Relaxed crystal structures

KCdP7 (R3), relaxed in r2SCAN:
{"group": "R3", "cell": {"a": 6.778, "c": 18.492}, "sites": [["K", "3a", 0, 0, 0.5726], ["Cd", "3a", 0, 0, 0.7923], ["P", "3a", 0, 0, 0.1735], ["P", "9b", 0.27, 0.2952, 0.1177], ["P", "9b", 0.1886, 0.1944, 0.0058]]}

KCdP7 (P321), relaxed in r2SCAN:
{"group": "P321", "cell": {"a": 6.846, "c": 12.207}, "sites": [["K", "1a", 0, 0, 0], ["K", "1b", 0, 0, 0.5], ["Cd", "2d", "1/3", "2/3", 0.6337], ["P", "2d", "1/3", "2/3", 0.4082], ["P", "6g", 0.6264, 0.9415, 0.3281], ["P", "6g", 0.5231, 0.8577, 0.1601]]}

LiCdP7 (P321), relaxed in r2SCAN:
{"group": "P321", "cell": {"a": 6.874, "c": 12.312}, "sites": [["Li", "2c", 0, 0, 0.3351], ["Cd", "2d", "1/3", "2/3", 0.6289], ["P", "2d", "1/3", "2/3", 0.4107], ["P", "6g", 0.6166, 0.9438, 0.3288], ["P", "6g", 0.5183, 0.8584, 0.1599]]}

CsCdP7 (P321), relaxed in r2SCAN:
{"group": "P321", "cell": {"a": 7.087, "c": 12.448}, "sites": [["Cs", "1a", 0, 0, 0], ["Cs", "1b", 0, 0, 0.5], ["Cd", "2d", "1/3", "2/3", 0.6281], ["P", "2d", "1/3", "2/3", 0.406], ["P", "6g", 0.6011, 0.9471, 0.3257], ["P", "6g", 0.5007, 0.8636, 0.1616]]}

RbCdP7 (P321), relaxed in r2SCAN:
{"group": "P321", "cell": {"a": 6.951, "c": 12.351}, "sites": [["Rb", "1a", 0, 0, 0], ["Rb", "1b", 0, 0, 0.5], ["Cd", "2d", "1/3", "2/3", 0.6309], ["P", "2d", "1/3", "2/3", 0.407], ["P", "6g", 0.6156, 0.944, 0.327], ["P", "6g", 0.5134, 0.8608, 0.1612]]}

RbCdP7 (P-3), relaxed in r2SCAN:
{"group": "P-3", "cell": {"a": 6.973, "c": 12.081}, "sites": [["Rb", "1a", 0, 0, 0], ["Rb", "1b", 0, 0, 0.5], ["Cd", "2d", "1/3", "2/3", 0.6335], ["P", "2d", "1/3", "2/3", 0.4055], ["P", "6g", 0.614, 0.9442, 0.3237], ["P", "6g", 0.5115, 0.8609, 0.1542]]}

AgCdP7 (P321), relaxed in r2SCAN:
{"group": "P321", "cell": {"a": 6.858, "c": 12.279}, "sites": [["Ag", "2c", 0, 0, 0.3479], ["Cd", "2d", "1/3", "2/3", 0.6282], ["P", "2d", "1/3", "2/3", 0.4113], ["P", "6g", 0.6178, 0.945, 0.3294], ["P", "6g", 0.521, 0.8564, 0.1595]]}
